Monoclinic BaMgAg2Au3 from first principles

BaMgAg2Au3 was modelled from CaMgAg5 (I-4m2; itself a constructed crystal) by replacing 60% of the Ag by Au in an ordered pattern, then replacing Ca by Ba.

r2SCAN: meta-GGA DFT, gave the structure
PBEsol: plane-wave DFT, relaxed for itself
MACE-MPA-0: machine-learned potential, relaxed for itself
HSE12s: hybrid DFT, relaxed for itself

Computing times, on virtual CPUs of a shared AMD EPYC server
Method | k-points | One run
r2SCAN | 8×8×8 | 4.1 min on 1 CPU
PBEsol | 8×8×8 | 2.1 min on 1 CPU
r2SCAN+SOC | 8×8×8 | 2.3 min on 4 CPUs
HSE06 | 7×7×7 | 1.8 min on 8 CPUs
HSE12s | 7×7×7 | 90 s on 8 CPUs
MACE-MPA-0 | n/a | under 1 s on 1 CPU
One run is the wall time to compute the 7-atom cell from scratch, at fixed geometry with those k-points, plus any analysis of its bands, orbitals and charges, which differs between methods.

HSE12s tends to make a metal's bands too wide and its moments too large, so a GGA is often nearer to measurement. HSE12s is a refit of the screened hybrid HSE06, with more exact exchange of half the range. The density of states is a broadened average over interpolated bands, and can be 20% or more from the value at the Fermi level itself.

The crystal is monoclinic (C2). Its primitive cell in POSCAR format:
BaMgAg2Au3
1.0
-3.6637 3.6637 2.7105
3.7057 -3.7057 2.8208
3.6532 3.6952 -2.7656
Mg Ba Ag Au
1 1 2 3
Direct
0.7501 0.2501 0.5002
0.9995 0.9995 0.999
0.2505 0.7505 0.501
0.6927 0.6927 0.3855
0.3043 0.3043 0.6087
0.6948 0.3067 0.0028
0.308 0.6961 0.0028

Property | Method and value
Formation energy (eV/atom) | r2SCAN gives −0.447, PBEsol gives −0.412, MACE-MPA-0 gives −0.435
Volume per atom (Å³) | r2SCAN gives 21.39, PBEsol gives 20.59, MACE-MPA-0 gives 22.01, HSE12s gives 21.87
Bulk modulus (GPa) | r2SCAN gives 74, PBEsol gives 81, MACE-MPA-0 gives 64
Density of states at E_F (states/eV per atom) | r2SCAN gives 0.31, PBEsol gives 0.36, HSE12s gives 0.31
Shear modulus (GPa) | r2SCAN gives 24, PBEsol gives 27, MACE-MPA-0 gives 24
Debye temperature from elasticity (K) | r2SCAN gives 181, PBEsol gives 190, MACE-MPA-0 gives 181

It has no band gap in r2SCAN. It has none in HSE06 or HSE12s either.

At 0 K, PBEsol finds no imaginary vibration at the zone centre.